Relaxed structures: Rb2HgGeSe4

In Rb2HgGeSe4, a fraction x of the Rb atoms was replaced by Cs. Every composition used one cell of 8 atoms with 2 of these sites, and the atoms and the lattice relaxed.

Rb2HgGeSe4 (I-42m), relaxed in WC (GPAW):
{"group": "I-42m", "cell": {"a": 8.178, "c": 6.941}, "sites": [["Ge", "2b", 0, 0, 0.5], ["Hg", "2a", 0, 0, 0], ["Rb", "4c", 0, 0.5, 0], ["Se", "8i", 0.1613, 0.1613, 0.7166]]}

Rb2HgGeSe4 (I-42m), relaxed in SCAN+rVV10 (VASP):
{"group": "I-42m", "cell": {"a": 8.204, "c": 6.94}, "sites": [["Ge", "2b", 0, 0, 0.5], ["Hg", "2a", 0, 0, 0], ["Rb", "4c", 0, 0.5, 0], ["Se", "8i", 0.1602, 0.1602, 0.7165]]}

Rb2HgGeSe4 (I-42m), relaxed in r2SCAN+D3(BJ)-ATM (our DFT code):
{"group": "I-42m", "cell": {"a": 8.227, "c": 6.954}, "sites": [["Ge", "2b", 0, 0, 0.5], ["Hg", "2a", 0, 0, 0], ["Rb", "4c", 0, 0.5, 0], ["Se", "8i", 0.1596, 0.1596, 0.7151]]}

Rb2HgGeSe4 (I-42m), relaxed in HSE12 (VASP):
{"group": "I-42m", "cell": {"a": 8.365, "c": 6.98}, "sites": [["Ge", "2b", 0, 0, 0.5], ["Hg", "2a", 0, 0, 0], ["Rb", "4c", 0, 0.5, 0], ["Se", "8i", 0.1555, 0.1555, 0.7144]]}

Rb2HgGeSe4 (I-42m), relaxed in LDA (CP2K):
{"group": "I-42m", "cell": {"a": 8.031, "c": 6.843}, "sites": [["Ge", "2b", 0, 0, 0.5], ["Hg", "2a", 0, 0, 0], ["Rb", "4c", 0, 0.5, 0], ["Se", "8i", 0.1632, 0.1632, 0.7168]]}

CsRbHgGeSe4 (I222), relaxed in PBEsol (our DFT code):
{"group": "I222", "cell": {"a": 6.983, "b": 8.278, "c": 8.399}, "sites": [["Cs", "2d", 0, 0.5, 0], ["Ge", "2b", 0, 0.5, 0.5], ["Hg", "2a", 0, 0, 0], ["Rb", "2c", 0, 0, 0.5], ["Se", "8k", 0.2172, 0.3405, 0.3459]]}

CsRbHgGeSe4 (I222), relaxed in WC (GPAW):
{"group": "I222", "cell": {"a": 7.001, "b": 8.276, "c": 8.401}, "sites": [["Cs", "2d", 0, 0.5, 0], ["Ge", "2b", 0, 0.5, 0.5], ["Hg", "2a", 0, 0, 0], ["Rb", "2c", 0, 0, 0.5], ["Se", "8k", 0.2166, 0.3399, 0.3454]]}

CsRbHgGeSe4 (I222), relaxed in SCAN+rVV10 (VASP):
{"group": "I222", "cell": {"a": 7.012, "b": 8.315, "c": 8.432}, "sites": [["Cs", "2d", 0, 0.5, 0], ["Ge", "2b", 0, 0.5, 0.5], ["Hg", "2a", 0, 0, 0], ["Rb", "2c", 0, 0, 0.5], ["Se", "8k", 0.2163, 0.3412, 0.3469]]}

CsRbHgGeSe4 (I222), relaxed in r2SCAN+D3(BJ)-ATM (our DFT code):
{"group": "I222", "cell": {"a": 7.02, "b": 8.34, "c": 8.475}, "sites": [["Cs", "2d", 0, 0.5, 0], ["Ge", "2b", 0, 0.5, 0.5], ["Hg", "2a", 0, 0, 0], ["Rb", "2c", 0, 0, 0.5], ["Se", "8k", 0.215, 0.3419, 0.3474]]}

CsRbHgGeSe4 (I222), relaxed in HSE12 (VASP):
{"group": "I222", "cell": {"a": 7.04, "b": 8.458, "c": 8.626}, "sites": [["Cs", "2d", 0, 0.5, 0], ["Ge", "2b", 0, 0.5, 0.5], ["Hg", "2a", 0, 0, 0], ["Rb", "2c", 0, 0, 0.5], ["Se", "8k", 0.2143, 0.3458, 0.3512]]}

CsRbHgGeSe4 (I222), relaxed in HSE06 (VASP):
{"group": "I222", "cell": {"a": 7.064, "b": 8.477, "c": 8.646}, "sites": [["Cs", "2d", 0, 0.5, 0], ["Ge", "2b", 0, 0.5, 0.5], ["Hg", "2a", 0, 0, 0], ["Rb", "2c", 0, 0, 0.5], ["Se", "8k", 0.2143, 0.3456, 0.351]]}

CsRbHgGeSe4 (I222), relaxed in LDA (CP2K):
{"group": "I222", "cell": {"a": 6.915, "b": 8.124, "c": 8.266}, "sites": [["Cs", "2d", 0, 0.5, 0], ["Ge", "2b", 0, 0.5, 0.5], ["Hg", "2a", 0, 0, 0], ["Rb", "2c", 0, 0, 0.5], ["Se", "8k", 0.2168, 0.3383, 0.344]]}

Cs2HgGeSe4 (I-42m), relaxed in WC (GPAW):
{"group": "I-42m", "cell": {"a": 8.467, "c": 7.064}, "sites": [["Cs", "4c", 0, 0.5, 0], ["Ge", "2b", 0, 0, 0.5], ["Hg", "2a", 0, 0, 0], ["Se", "8i", 0.154, 0.154, 0.717]]}

Cs2HgGeSe4 (I-42m), relaxed in SCAN+rVV10 (VASP):
{"group": "I-42m", "cell": {"a": 8.506, "c": 7.084}, "sites": [["Cs", "4c", 0, 0.5, 0], ["Ge", "2b", 0, 0, 0.5], ["Hg", "2a", 0, 0, 0], ["Se", "8i", 0.1525, 0.1525, 0.7167]]}

Cs2HgGeSe4 (I-42m), relaxed in HSE12 (VASP):
{"group": "I-42m", "cell": {"a": 8.688, "c": 7.108}, "sites": [["Cs", "4c", 0, 0.5, 0], ["Ge", "2b", 0, 0, 0.5], ["Hg", "2a", 0, 0, 0], ["Se", "8i", 0.1482, 0.1482, 0.7145]]}
